Computed properties of Rb2Na2HfS4 (C222)

Rb2Na2HfS4 was modelled from Rb2Ag2HfS4 (C222; itself a constructed crystal) by replacing Ag by Na.

Method
Structure relaxed by HSE06 in our DFT code. Relaxed separately: r2SCAN (our DFT code), the hybrid HISS+SOC (our DFT code) and the machine-learned potential PET-OMat-S.

Computing times, on virtual CPUs of a shared AMD EPYC server
Method | k-points | One run
HSE06 (our DFT code) | 5×5×4 | 68 s on 4 CPUs
r2SCAN (our DFT code) | 5×5×4 | 89 s on 1 CPU
TPSS (VASP) | 5×5×4 | not given
HLE17 (VASP) | 5×5×4 | not given
HISS+SOC (our DFT code) | 3×3×3 | 2.7 min on 4 CPUs
PET-OMat-S | n/a | under 1 s on 1 CPU
One run is the wall time to compute the 9-atom cell from scratch, at fixed geometry with those k-points, plus any analysis of its bands, orbitals and charges, which differs between methods. Semilocal runs correct the energies, forces and stresses of HISS+SOC (our DFT code) for a coarse k-mesh, and a single run's time leaves them out.

A machine-learned potential finds that this structure, once disturbed, distorts and gains at least 37 meV per atom. The formation energy's elemental references include the S8 molecule. HISS is a doubly range-separated hybrid on PBE, with exact exchange only at middle range.

Structure
The crystal is orthorhombic, C222 (No. 21), with a = 6.585 Å, b = 13.876 Å, c = 6.629 Å. Its sites are S 8l (0.206, 0.6023, 0.205); Rb 4k (1/4, 1/4, 0.227); Na 2a (0, 0, 0), 2c (0, 1/2, 1/2); Hf 2b (0, 1/2, 0). Rb has 4 S at 3.53 to 3.64 Å.

Stability
At 0 K, HSE06 finds a vibration that is very soft or unstable.

Properties
Property | HSE06 | r2SCAN | HISS+SOC | PET-OMat-S
Band gap (eV) | 3.69 | 3.34 | 4.14 | n/a
Formation energy (eV/atom) | −1.432 | −1.538 | n/a | −1.325
Volume per atom (Å³) | 33.65 | 32.55 | 33.48 | 33.83
Harmonic-mean electron mass (m_e) | n/a | 0.530 | 0.506 | n/a
Harmonic-mean hole mass (m_e) | n/a | 1.74 | 1.78 | n/a
Highest TO phonon at Γ (cm⁻¹) | 377 | 374 | 388 | 361

In HSE06 the gap is indirect. HLE17 in the program VASP disagrees on the harmonic-mean electron mass, giving 1.918 m_e.